Relaxed structures from a DFT study of the reaction CCHCHCHCCHCHC* → CHCHCHC* + CCHCHC* on Rh(111) precovered with 4.0 N per nm²

They can include metastable forms and reference structures, such as a clean host or a free molecule. Learned potentials proposed many of the starting structures, and made any amorphous part.

A slab (N4Rh64), relaxed in rev-vdW-DF2 with the first 32 atoms held:
68
Lattice="10.7803 0 0 -5.3901 9.336 0 0 0 22.5" pbc="T T F"
Rh 0 1.556 6
Rh 2.695 1.556 6
Rh 5.39 1.556 6
Rh 8.085 1.556 6
Rh -1.347 3.89 6
Rh 1.347 3.89 6
Rh 4.043 3.89 6
Rh 6.738 3.89 6
Rh -2.695 6.224 6
Rh 0 6.224 6
Rh 2.695 6.224 6
Rh 5.39 6.224 6
Rh -4.043 8.558 6
Rh -1.348 8.558 6
Rh 1.348 8.558 6
Rh 4.043 8.558 6
Rh 1.347 0.778 8.2
Rh 4.043 0.778 8.2
Rh 6.738 0.778 8.2
Rh 9.433 0.778 8.2
Rh 0 3.112 8.2
Rh 2.695 3.112 8.2
Rh 5.39 3.112 8.2
Rh 8.085 3.112 8.2
Rh -1.347 5.446 8.2
Rh 1.347 5.446 8.2
Rh 4.043 5.446 8.2
Rh 6.738 5.446 8.2
Rh -2.695 7.78 8.2
Rh 0 7.78 8.2
Rh 2.695 7.78 8.2
Rh 5.39 7.78 8.2
Rh 2.697 0.002 10.343
Rh 6.737 2.337 10.329
Rh 2.685 4.684 10.332
Rh 10.772 0.005 10.352
Rh 1.351 2.345 10.366
Rh 4.046 2.348 10.373
Rh 9.42 2.345 10.366
Rh 0.009 4.68 10.376
Rh 5.377 4.666 10.371
Rh 8.083 4.658 10.362
Rh -1.345 6.997 10.375
Rh 1.34 6.995 10.356
Rh 4.025 6.994 10.393
Rh 6.734 6.995 10.358
Rh 0.008 9.33 10.367
Rh 2.693 9.333 10.376
Rh 2.672 1.503 12.528
Rh -0.006 1.57 12.542
Rh 5.43 6.26 12.542
Rh -4.042 8.55 12.525
Rh -1.408 8.632 12.519
Rh 4.096 8.579 12.531
Rh 5.336 1.529 12.611
Rh 8.147 1.549 12.607
Rh 1.354 3.817 12.616
Rh -1.3 3.887 12.636
Rh 4.067 3.878 12.583
Rh 6.705 3.917 12.601
Rh 1.35 8.614 12.588
Rh -2.733 6.249 12.661
Rh 2.708 6.233 12.721
Rh -0.05 6.259 12.816
N 6.735 2.321 13.623
N 2.716 4.521 13.694
N 1.342 7.168 13.74
N -1.483 5.38 13.78
